Relaxed structures from a DFT study of these cases:
- an O vacancy near the interface of amorphous HfO2 on amorphous InGaZnO4
- an O vacancy with added S near the interface of amorphous HfO2 on amorphous InGaZnO4

They can include metastable forms and reference structures, such as a clean host or a free molecule. Learned potentials proposed many of the starting structures, and made any amorphous part.

A periodic cell (Ga20Hf40In20O159SZn20), relaxed in r2SCAN:
260
Lattice="11 0 0 0 11 0 0 0 26.3517" pbc="T T T"
O 7.863 1.058 0.07
O 6.05 8.398 0.117
In 1.734 9.311 0.227
O 4.385 5.707 0.443
O 5.198 0.078 0.453
Ga 0.857 4.361 0.698
O 3.44 8.26 0.677
In 9.522 2.171 0.893
O 10.362 5.596 0.866
Zn 5.26 2.018 0.997
O 0.221 7.955 1.12
O 7.622 9.783 1.545
Zn 6.981 7.495 1.597
O 7.178 5.423 1.708
In 4.855 9.56 1.815
O 0.74 10.292 1.832
In 1.868 1.049 1.877
In 9.694 9.563 1.855
O 0.755 2.857 1.96
O 1.847 5.389 1.956
Zn 7.282 0.597 2.096
O 3.654 2.152 2.149
Ga 8.998 5.511 2.218
In 3.656 6.606 2.22
O 8.789 7.454 2.297
O 6.619 2.402 2.385
Ga 0.664 6.778 2.48
O 9.268 0.85 2.647
O 9.219 3.66 2.624
Zn 2.927 3.776 2.81
O 5.38 7.75 2.795
O 3.199 10.465 2.775
Zn 6.236 4.196 2.948
O 1.992 7.831 3.146
O 4.51 4.846 3.42
O 5.833 10.843 3.396
Ga 1.63 9.633 3.54
O 10.463 5.924 3.626
Zn 4.23 0.952 3.669
In 0.093 3.832 3.771
Zn 8.181 2.452 3.885
O 10.341 9.273 3.913
O 1.207 0.639 4.066
O 1.989 3.99 4.516
In 9.136 7.584 4.511
In 10.186 0.344 4.591
O 7.675 5.967 4.553
In 5.831 7.173 4.769
Ga 6.816 10.351 4.835
O 3.725 6.819 4.885
O 6.77 3.299 5.019
O 7.313 8.639 4.995
O 10.135 2.62 5.147
O 8.154 0.642 5.223
O 3.764 1.741 5.355
In 3.674 4.785 5.436
O 2.166 9.501 5.365
Ga 7.274 4.809 5.945
In 2.042 0.617 6.039
Zn 5.466 2.125 6.02
Ga 3.018 8.027 6.028
O 5.956 0.024 6.336
O 5.654 5.628 6.361
O 9.897 7.497 6.473
O 10.957 10.684 6.479
O 4.737 8.441 6.759
Zn 0.38 8.774 6.763
Ga 10.613 3.019 6.889
Ga 7.731 0.876 7.084
O 1.799 7.427 7.232
O 0.109 4.727 7.328
O 3.264 4.435 7.419
O 8.399 4.841 7.398
O 0.991 1.89 7.498
Ga 4.828 10.126 7.495
Ga 9.815 6.047 7.551
O 9.221 2.074 7.732
O 6.503 2.187 7.655
O 3.11 10.76 7.707
Zn 5.494 6.955 7.819
Zn 1.764 5.622 7.951
O 8.451 10.483 8.052
In 10.396 0.326 8.437
O 0.631 9.501 8.826
Ga 4.387 4.412 8.9
Zn 2.041 2.236 9.015
In 7.905 3.32 8.957
O 6.971 7.281 8.985
O 5.659 10.476 9.079
Zn 5.519 1.461 9.331
O 4.417 6.276 9.289
O 10.212 6.682 9.297
In 7.545 9.166 9.333
Ga 2.385 10.029 9.282
O 3.914 2.683 9.433
O 6.169 4.394 9.456
O 2.012 5.738 9.882
O 3.715 8.966 9.974
Ga 10.934 8.293 10.065
O 7.291 1.727 10.233
O 2.159 0.514 10.291
O 10.075 0.836 10.412
Ga 3.138 7.203 10.44
O 9.124 3.944 10.538
O 1.259 2.836 10.715
In 6.245 6.144 10.668
O 9.342 9.009 10.654
Ga 9.604 5.697 10.758
O 1.44 8.03 11.105
Ga 4.98 10.105 11.07
Ga 1.5 4.564 11.207
O 6.803 9.616 11.259
In 8.334 0.268 11.376
O 4.991 1.005 11.363
In 3.218 2.084 11.52
Zn 0.626 0.597 11.555
O 8.178 6.48 11.575
Zn 6.35 2.392 11.837
O 4.484 6.908 11.845
O 3.213 4.216 11.884
O 10.965 5.277 11.931
In 9.618 3.132 12.435
In 8.675 8.374 12.629
S 6.064 4.414 12.705
O 4.335 9.615 12.743
O 0.462 10.037 12.683
O 7.885 1.851 12.937
Ga 3.792 5.554 12.947
Ga 1.135 8.368 12.975
O 10.79 1.622 13.184
O 2.689 1.159 13.304
O 8.47 10.388 13.273
O 2.176 6.661 13.434
O 10.505 7.496 13.392
Zn 5.492 8.29 13.413
O 1.21 3.951 13.684
Zn 7.748 5.753 13.717
O 7.168 7.579 13.777
O 9.386 4.572 13.966
Zn 10.312 10.752 14.025
Hf 0.252 5.68 14.117
Zn 3.279 10.431 14.1
Hf 1.416 2.184 14.463
Hf 7.506 0.871 14.774
O 4.207 5.563 14.761
O 1.895 8.833 14.753
O 5.683 2.261 15.149
O 4.744 8.251 15.284
Hf 3.02 7.211 15.386
O 0.66 0.314 15.54
Hf 5.561 4.235 15.451
O 7.286 5.131 15.622
O 8.506 2.346 15.733
O 8.972 10.841 15.666
O 1.626 5.729 15.839
O 6.066 10.817 15.765
O 2.909 2.665 15.867
O 10.164 6.006 15.881
O 0.137 2.806 15.988
O 3.321 10.756 16.024
Hf 9.154 4.273 16.192
Hf 4.502 1.272 16.547
Hf 10.059 1.181 16.679
Hf 1.313 9.765 16.737
Hf 5.837 9.033 16.791
O 7.522 8.068 16.936
O 10.791 8.284 17.122
O 2.403 7.909 17.203
O 5.338 4.306 17.378
Hf 0.535 6.415 17.433
Hf 1.749 3.37 17.488
O 10.844 4.364 17.662
O 8.268 4.654 17.949
O 5.058 7.404 17.891
O 10.515 10.617 17.927
O 5.829 1.477 18.065
Hf 9.04 8.803 18.148
Hf 6.729 6.131 18.2
O 3.445 2.294 18.293
O 9.299 2.008 18.361
O 2.278 10.314 18.352
O 2.075 5.179 18.546
O 5.107 9.921 18.544
O 0.997 1.985 18.648
O 7.954 10.431 18.615
Hf 3.529 8.535 19.043
Hf 5.196 3.221 19.18
O 8.093 7.228 19.214
Hf 9.801 3.821 19.327
O 10.563 6.156 19.328
Hf 9.639 0.456 19.703
Hf 2.536 0.868 19.706
O 5.815 5.32 19.731
O 1.649 7.812 19.724
Hf 6.294 0.262 19.775
O 9.957 8.917 20.008
O 6.829 2.526 20.183
O 4.542 1.289 20.394
Hf 1.369 5.802 20.373
O 8.593 4.822 20.535
O 0.49 0.197 20.644
O 2.979 9.951 20.633
O 0.411 4.059 20.716
O 4.254 7.613 20.672
O 9.654 2.254 20.81
O 4.141 3.843 20.803
Hf 9.245 6.733 20.921
O 8.081 0.203 20.977
Hf 0.767 9.144 21.073
O 2.253 2.025 21.402
O 5.966 9.929 21.462
Hf 4.663 5.731 21.606
Hf 7.543 3.551 21.755
O 0.149 7.036 21.77
Hf 0.366 2.276 21.893
O 7.881 7.842 21.879
O 2.537 5.941 21.988
Hf 4.115 2.347 22.334
O 6.503 5.206 22.299
Hf 4.164 9.231 22.271
Hf 7.873 9.79 22.425
O 2.069 8.696 22.62
O 10.056 9.562 22.585
O 4.009 0.233 22.849
O 6.152 2.436 22.884
O 8.948 5.645 22.865
O 5.076 7.389 23.103
O 4.141 4.301 23.22
O 8.701 2.909 23.294
O 0.587 0.833 23.458
O 0.403 3.426 23.529
Hf 1.523 6.962 23.46
Hf 7.242 6.723 23.57
O 8.506 0.121 24.035
O 7.24 8.764 24.138
O 3.257 2.133 24.307
Hf 9.668 4.442 24.374
Hf 10.387 10.43 24.389
O 3.953 9.27 24.522
O 6.114 0.311 24.554
Hf 7.294 2.006 24.594
O 0.088 6.03 24.611
O 2.945 6.34 24.713
Hf 4.116 0.248 24.872
O 5.888 5.838 24.893
O 0.599 8.636 24.889
Hf 1.19 2.072 25.005
Hf 3.992 4.35 25.185
O 8.483 6.346 25.265
Hf 4.577 7.416 25.322
O 8.223 3.613 25.647
O 5.564 3.062 25.729
Hf 7.251 10.035 25.802
O 10.785 0.816 25.934
O 10.73 3.344 25.917
Hf 10.146 7.285 25.874
O 9.291 9.26 25.921
O 2.247 3.699 26.007
O 2.367 0.384 26.099
Zn 6.821 4.826 26.266

A periodic cell (Ga20Hf40In20O159SZn20, charge +1, net moment 1 μB), relaxed in r2SCAN:
260
Lattice="11 0 0 0 11 0 0 0 26.3517" pbc="T T T"
O 7.852 1.018 0.124
O 6.074 8.394 0.138
In 1.739 9.305 0.223
O 5.208 0.082 0.465
O 4.395 5.715 0.451
Ga 0.878 4.367 0.709
O 3.45 8.264 0.682
In 9.527 2.199 0.895
O 10.371 5.6 0.884
Zn 5.233 2.038 0.983
O 0.221 7.962 1.124
Zn 6.967 7.453 1.604
O 7.606 9.811 1.586
O 7.185 5.404 1.72
In 4.851 9.559 1.813
In 9.72 9.575 1.848
O 0.771 10.293 1.845
In 1.877 1.06 1.881
O 0.761 2.865 1.976
O 1.853 5.393 1.976
Zn 7.261 0.622 2.059
O 3.661 2.164 2.157
Ga 9.009 5.517 2.235
In 3.667 6.602 2.233
O 6.645 2.408 2.345
O 8.776 7.476 2.268
Ga 0.675 6.792 2.485
O 9.242 0.843 2.64
O 9.229 3.664 2.645
Zn 2.94 3.783 2.844
O 5.386 7.761 2.8
O 3.236 10.481 2.805
Zn 6.259 4.19 2.998
O 2.006 7.845 3.142
O 4.525 4.843 3.437
O 5.892 10.905 3.377
O 10.456 5.951 3.624
Ga 1.664 9.645 3.55
Zn 4.253 0.976 3.675
In 0.11 3.855 3.786
Zn 8.235 2.459 3.935
O 10.323 9.287 3.904
O 1.221 0.65 4.064
O 2 4.011 4.544
O 7.678 5.993 4.537
In 9.135 7.608 4.523
In 10.201 0.349 4.593
In 5.828 7.203 4.785
O 3.724 6.829 4.891
Ga 6.842 10.391 4.853
O 6.78 3.315 4.996
O 7.314 8.671 4.973
O 8.175 0.678 5.242
O 10.155 2.641 5.162
O 3.781 1.771 5.351
O 2.174 9.51 5.375
In 3.685 4.8 5.474
Ga 7.291 4.83 5.932
In 2.058 0.643 6.042
Ga 3.029 8.036 6.045
Zn 5.467 2.153 6.055
O 5.968 0.053 6.348
O 5.66 5.624 6.338
O 9.912 7.517 6.471
O 10.983 10.696 6.466
O 4.762 8.46 6.739
Zn 0.396 8.777 6.781
Ga 10.624 3.062 6.915
Ga 7.748 0.925 7.114
O 1.823 7.44 7.263
O 0.108 4.77 7.367
O 8.42 4.843 7.372
O 1.019 1.924 7.507
O 3.303 4.456 7.47
Ga 4.853 10.132 7.507
Ga 9.796 6.091 7.581
O 9.223 2.116 7.741
O 6.499 2.222 7.684
O 3.137 10.776 7.697
Zn 5.537 6.96 7.789
Zn 1.778 5.629 7.987
O 8.451 10.529 8.083
In 10.418 0.361 8.394
O 7.126 7.262 8.791
O 0.615 9.524 8.825
Zn 2.075 2.254 9.046
In 7.893 3.385 8.979
Ga 4.428 4.467 8.968
O 5.679 10.463 9.114
O 4.449 6.36 9.287
O 10.216 6.739 9.322
In 7.519 9.168 9.328
Ga 2.372 10.045 9.252
Zn 5.543 1.446 9.376
O 3.968 2.715 9.495
O 6.204 4.498 9.534
O 2.083 5.674 9.926
O 3.653 8.948 9.946
Ga 10.882 8.372 10.096
O 7.348 1.71 10.226
O 2.244 0.513 10.295
O 10.259 0.898 10.357
O 9.172 3.946 10.53
Ga 3.101 7.202 10.458
In 6.266 6.419 10.634
O 9.269 9.127 10.652
O 1.303 2.809 10.752
Ga 9.617 5.706 10.755
O 1.381 8.012 11.117
Ga 4.934 9.973 11.057
O 6.459 8.851 11.158
Ga 1.514 4.531 11.26
In 8.578 0.429 11.363
O 5.075 0.921 11.391
In 3.302 2.049 11.548
Zn 0.746 0.61 11.602
O 8.196 6.488 11.57
Zn 6.404 2.413 11.831
O 10.96 5.26 11.947
O 4.413 6.894 11.868
O 3.165 4.14 12.037
In 9.727 3.229 12.479
In 8.581 8.371 12.6
O 0.312 9.995 12.624
S 6.054 4.435 12.722
O 4.267 9.604 12.753
O 7.952 1.941 12.929
Ga 3.823 5.524 12.97
Ga 1.067 8.354 12.983
O 8.205 10.402 13.101
O 10.728 1.564 13.168
O 2.587 1.104 13.264
O 10.432 7.49 13.396
Zn 5.466 8.268 13.355
O 2.127 6.636 13.452
O 1.035 3.894 13.729
Zn 7.717 5.759 13.765
O 7.139 7.572 13.834
O 9.338 4.608 14.015
Zn 10.215 10.716 13.983
Zn 3.248 10.411 14.118
Hf 0.223 5.7 14.155
Hf 1.357 2.126 14.489
Hf 7.418 0.913 14.702
O 1.845 8.836 14.736
O 4.19 5.563 14.795
O 5.626 2.248 15.114
O 4.711 8.261 15.258
Hf 5.555 4.231 15.443
Hf 2.994 7.211 15.37
O 0.605 0.297 15.528
O 8.924 10.832 15.498
O 8.41 2.332 15.749
O 7.258 5.157 15.705
O 1.608 5.724 15.849
O 6.034 10.819 15.76
O 2.842 2.626 15.863
O 10.145 6 15.926
O 0.054 2.758 16.013
O 3.274 10.754 16.03
Hf 9.146 4.25 16.216
Hf 4.481 1.255 16.546
Hf 9.964 1.138 16.633
Hf 1.282 9.762 16.738
Hf 5.824 9.014 16.763
O 7.51 8.047 16.938
O 10.776 8.27 17.14
O 2.386 7.91 17.192
O 5.298 4.258 17.369
Hf 1.726 3.345 17.507
Hf 0.537 6.409 17.452
O 10.847 4.351 17.67
O 5.048 7.387 17.871
O 10.481 10.607 17.89
O 8.271 4.617 17.982
O 5.817 1.46 18.061
Hf 6.729 6.104 18.162
Hf 9.022 8.765 18.161
O 9.297 1.989 18.349
O 3.429 2.26 18.285
O 2.243 10.302 18.362
O 5.092 9.905 18.524
O 2.075 5.15 18.559
O 7.951 10.416 18.595
O 0.987 2.011 18.733
Hf 3.526 8.517 19.026
Hf 5.183 3.202 19.171
O 8.088 7.189 19.211
Hf 9.809 3.794 19.332
O 10.564 6.133 19.345
Hf 9.64 0.439 19.689
Hf 2.529 0.853 19.711
O 5.815 5.292 19.709
O 1.647 7.786 19.717
Hf 6.286 0.245 19.758
O 9.953 8.903 20.014
O 6.815 2.498 20.182
O 4.533 1.272 20.395
Hf 1.371 5.776 20.381
O 8.611 4.796 20.56
O 2.974 9.925 20.632
O 0.482 0.173 20.651
O 0.406 4.046 20.748
O 4.256 7.597 20.662
O 9.645 2.229 20.812
O 4.131 3.83 20.802
Hf 9.245 6.714 20.925
O 8.078 0.179 20.962
Hf 0.777 9.121 21.062
O 2.251 1.999 21.422
O 5.96 9.916 21.458
Hf 4.668 5.717 21.589
Hf 7.534 3.528 21.738
O 0.151 7.032 21.776
Hf 0.36 2.255 21.89
O 7.873 7.833 21.874
O 2.541 5.933 21.996
Hf 4.106 2.335 22.329
O 6.508 5.193 22.291
Hf 4.167 9.213 22.261
Hf 7.874 9.778 22.417
O 2.065 8.688 22.63
O 10.031 9.562 22.605
O 4.005 0.216 22.851
O 6.15 2.417 22.897
O 8.958 5.661 22.884
O 5.079 7.376 23.103
O 4.146 4.289 23.219
O 8.682 2.916 23.299
O 0.581 0.822 23.475
O 0.391 3.41 23.534
Hf 1.522 6.953 23.457
Hf 7.241 6.709 23.563
O 8.49 0.125 24.066
O 7.242 8.752 24.142
O 3.253 2.124 24.308
Hf 9.676 4.43 24.374
Hf 10.384 10.428 24.397
O 3.958 9.258 24.531
O 6.106 0.302 24.562
Hf 7.277 2.001 24.585
O 0.088 6.027 24.625
O 2.952 6.336 24.719
Hf 4.105 0.238 24.866
O 5.891 5.823 24.896
O 0.581 8.641 24.901
Hf 1.19 2.075 25.01
Hf 4.001 4.351 25.18
O 8.473 6.317 25.289
Hf 4.579 7.406 25.324
O 5.578 3.059 25.72
O 8.248 3.562 25.68
Hf 7.24 10.022 25.783
O 10.751 3.362 25.927
Hf 10.135 7.272 25.887
O 10.772 0.83 25.952
O 2.265 3.694 26.018
O 9.275 9.261 25.96
O 2.367 0.38 26.107
Zn 6.854 4.821 26.26

A periodic cell (Ga20Hf40In20O159SZn20, charge +2), relaxed in r2SCAN:
260
Lattice="11 0 0 0 11 0 0 0 26.3517" pbc="T T T"
O 7.848 1.024 0.111
O 6.066 8.39 0.124
In 1.737 9.304 0.228
O 4.411 5.712 0.445
O 5.203 0.083 0.459
Ga 0.876 4.367 0.707
O 3.451 8.257 0.68
In 9.517 2.192 0.899
O 10.369 5.597 0.876
Zn 5.246 2.037 0.992
O 0.222 7.961 1.123
Zn 7.001 7.519 1.613
O 7.604 9.785 1.578
O 7.188 5.425 1.721
In 4.848 9.565 1.818
O 0.768 10.297 1.841
In 1.881 1.06 1.887
In 9.718 9.581 1.852
O 0.779 2.876 1.981
O 1.872 5.405 1.954
Zn 7.267 0.606 2.071
O 3.668 2.164 2.158
Ga 9.015 5.512 2.236
In 3.676 6.61 2.251
O 8.797 7.466 2.281
O 6.656 2.41 2.353
Ga 0.683 6.79 2.482
O 9.25 0.834 2.638
O 9.231 3.659 2.644
Zn 2.939 3.783 2.836
O 5.398 7.767 2.797
O 3.228 10.481 2.803
Zn 6.262 4.195 2.986
O 2.009 7.847 3.144
O 4.529 4.845 3.429
O 5.881 10.894 3.388
O 10.469 5.942 3.621
Ga 1.653 9.645 3.554
Zn 4.25 0.973 3.68
In 0.113 3.849 3.791
Zn 8.224 2.458 3.932
O 10.34 9.284 3.907
O 1.22 0.651 4.067
O 2.007 4.022 4.539
O 7.688 5.986 4.54
In 9.149 7.602 4.527
In 10.2 0.35 4.596
In 5.843 7.199 4.782
O 3.738 6.83 4.883
Ga 6.838 10.383 4.856
O 6.778 3.311 5.008
O 7.326 8.667 4.976
O 8.173 0.672 5.243
O 10.156 2.638 5.166
O 3.782 1.767 5.358
O 2.177 9.509 5.379
In 3.694 4.8 5.471
Ga 7.295 4.827 5.935
In 2.06 0.639 6.043
Ga 3.035 8.034 6.039
Zn 5.47 2.149 6.056
O 5.665 5.625 6.342
O 5.976 0.042 6.364
O 9.919 7.512 6.476
O 10.982 10.691 6.468
O 4.762 8.454 6.753
Zn 0.404 8.774 6.775
Ga 10.627 3.057 6.917
Ga 7.747 0.912 7.114
O 1.831 7.438 7.26
O 0.111 4.762 7.381
O 8.42 4.842 7.38
O 1.018 1.917 7.512
O 3.312 4.458 7.472
Ga 4.853 10.126 7.514
Ga 9.802 6.085 7.584
O 9.222 2.109 7.74
O 6.496 2.209 7.695
O 3.142 10.781 7.707
Zn 5.529 6.953 7.797
Zn 1.784 5.628 7.978
O 8.448 10.525 8.101
In 10.418 0.356 8.392
O 7.117 7.254 8.808
O 0.613 9.52 8.83
Zn 2.079 2.245 9.043
In 7.902 3.378 8.973
Ga 4.436 4.455 8.966
O 5.68 10.453 9.133
O 4.456 6.346 9.314
O 10.204 6.742 9.329
In 7.524 9.156 9.34
Ga 2.366 10.043 9.251
Zn 5.549 1.448 9.373
O 3.97 2.705 9.499
O 6.208 4.478 9.542
O 2.068 5.69 9.923
O 3.648 8.943 9.945
Ga 10.882 8.369 10.098
O 7.353 1.7 10.232
O 2.248 0.505 10.308
O 10.267 0.902 10.356
O 9.163 3.947 10.536
Ga 3.099 7.202 10.46
In 6.272 6.393 10.638
O 9.266 9.127 10.662
O 1.312 2.81 10.752
Ga 9.614 5.706 10.759
Ga 4.932 9.977 11.026
O 1.38 8.018 11.127
Ga 1.513 4.537 11.249
O 6.439 8.829 11.182
In 8.591 0.424 11.365
O 5.078 0.924 11.389
Zn 0.749 0.605 11.605
In 3.301 2.052 11.55
O 8.197 6.486 11.591
Zn 6.419 2.416 11.824
O 10.959 5.256 11.948
O 4.415 6.909 11.895
O 3.175 4.154 12.017
In 9.733 3.231 12.476
In 8.597 8.374 12.612
O 0.295 9.995 12.627
S 6.049 4.433 12.723
O 4.283 9.638 12.746
O 7.955 1.945 12.931
Ga 3.785 5.536 12.984
Ga 1.062 8.359 12.987
O 8.194 10.403 13.102
O 10.731 1.565 13.164
O 2.59 1.099 13.266
Zn 5.468 8.267 13.295
O 10.433 7.488 13.405
O 2.126 6.635 13.459
O 1.051 3.897 13.726
Zn 7.718 5.757 13.758
O 7.13 7.577 13.838
O 9.34 4.606 14.017
Zn 10.216 10.722 13.994
Zn 3.241 10.405 14.123
Hf 0.224 5.697 14.16
Hf 1.358 2.129 14.49
Hf 7.415 0.918 14.704
O 1.852 8.841 14.727
O 4.186 5.56 14.8
O 5.624 2.251 15.111
O 4.719 8.266 15.204
Hf 5.554 4.232 15.444
Hf 2.998 7.215 15.378
O 0.605 0.301 15.529
O 8.923 10.837 15.499
O 7.258 5.163 15.699
O 8.406 2.336 15.753
O 6.028 10.823 15.755
O 2.843 2.627 15.862
O 1.607 5.728 15.851
O 10.143 6.002 15.927
O 0.052 2.764 16.007
O 3.276 10.748 16.034
Hf 9.144 4.253 16.217
Hf 4.473 1.258 16.54
Hf 9.963 1.145 16.635
Hf 5.815 9.013 16.742
Hf 1.274 9.766 16.743
O 7.501 8.054 16.933
O 10.771 8.274 17.137
O 2.38 7.919 17.188
O 5.301 4.258 17.369
Hf 1.727 3.352 17.506
Hf 0.533 6.412 17.454
O 10.843 4.351 17.668
O 5.025 7.381 17.824
O 10.481 10.611 17.891
O 8.265 4.627 17.981
O 5.806 1.451 18.059
Hf 6.732 6.106 18.153
Hf 9.02 8.772 18.161
O 9.299 1.998 18.35
O 3.429 2.264 18.283
O 2.245 10.306 18.36
O 5.102 9.889 18.519
O 2.072 5.156 18.557
O 7.953 10.425 18.595
O 0.988 2.014 18.726
Hf 3.517 8.521 19.025
Hf 5.182 3.203 19.17
O 8.082 7.194 19.205
Hf 9.809 3.803 19.337
O 10.559 6.129 19.341
Hf 9.635 0.449 19.69
Hf 2.522 0.857 19.712
O 5.811 5.303 19.703
O 1.64 7.789 19.713
Hf 6.286 0.237 19.761
O 9.947 8.893 20.012
O 6.814 2.497 20.176
O 4.531 1.269 20.391
Hf 1.37 5.779 20.384
O 0.476 0.174 20.646
O 8.604 4.801 20.563
O 2.973 9.928 20.628
O 0.405 4.048 20.747
O 4.258 7.599 20.653
O 9.638 2.238 20.816
O 4.131 3.83 20.793
Hf 9.243 6.72 20.922
O 8.075 0.182 20.962
Hf 0.768 9.123 21.065
O 2.248 2.002 21.421
O 5.957 9.917 21.456
Hf 4.668 5.717 21.581
Hf 7.536 3.516 21.74
O 0.149 7.029 21.774
Hf 0.357 2.258 21.896
O 7.868 7.833 21.874
O 2.543 5.938 21.994
Hf 4.106 2.332 22.323
O 6.505 5.188 22.296
Hf 4.16 9.217 22.258
Hf 7.878 9.783 22.42
O 2.063 8.687 22.624
O 10.033 9.559 22.599
O 4.006 0.218 22.846
O 6.148 2.416 22.894
O 8.955 5.663 22.881
O 5.077 7.368 23.101
O 4.143 4.288 23.205
O 8.683 2.914 23.305
O 0.583 0.821 23.473
O 0.388 3.41 23.538
Hf 1.519 6.954 23.46
Hf 7.242 6.717 23.557
O 8.49 0.117 24.059
O 7.236 8.754 24.136
O 3.262 2.129 24.307
Hf 9.673 4.428 24.382
Hf 10.385 10.425 24.398
O 3.953 9.259 24.522
O 6.104 0.305 24.565
Hf 7.275 2.007 24.596
O 0.082 6.027 24.62
O 2.948 6.329 24.724
Hf 4.103 0.241 24.868
O 5.87 5.815 24.889
O 0.585 8.636 24.898
Hf 1.185 2.07 25.014
Hf 3.994 4.336 25.162
O 8.463 6.327 25.281
Hf 4.569 7.417 25.319
O 5.575 3.064 25.724
O 8.233 3.585 25.678
Hf 7.246 10.022 25.786
O 10.769 0.823 25.948
O 10.742 3.353 25.932
Hf 10.136 7.274 25.887
O 2.258 3.695 26.008
O 9.277 9.258 25.951
O 2.366 0.381 26.103
Zn 6.842 4.843 26.272
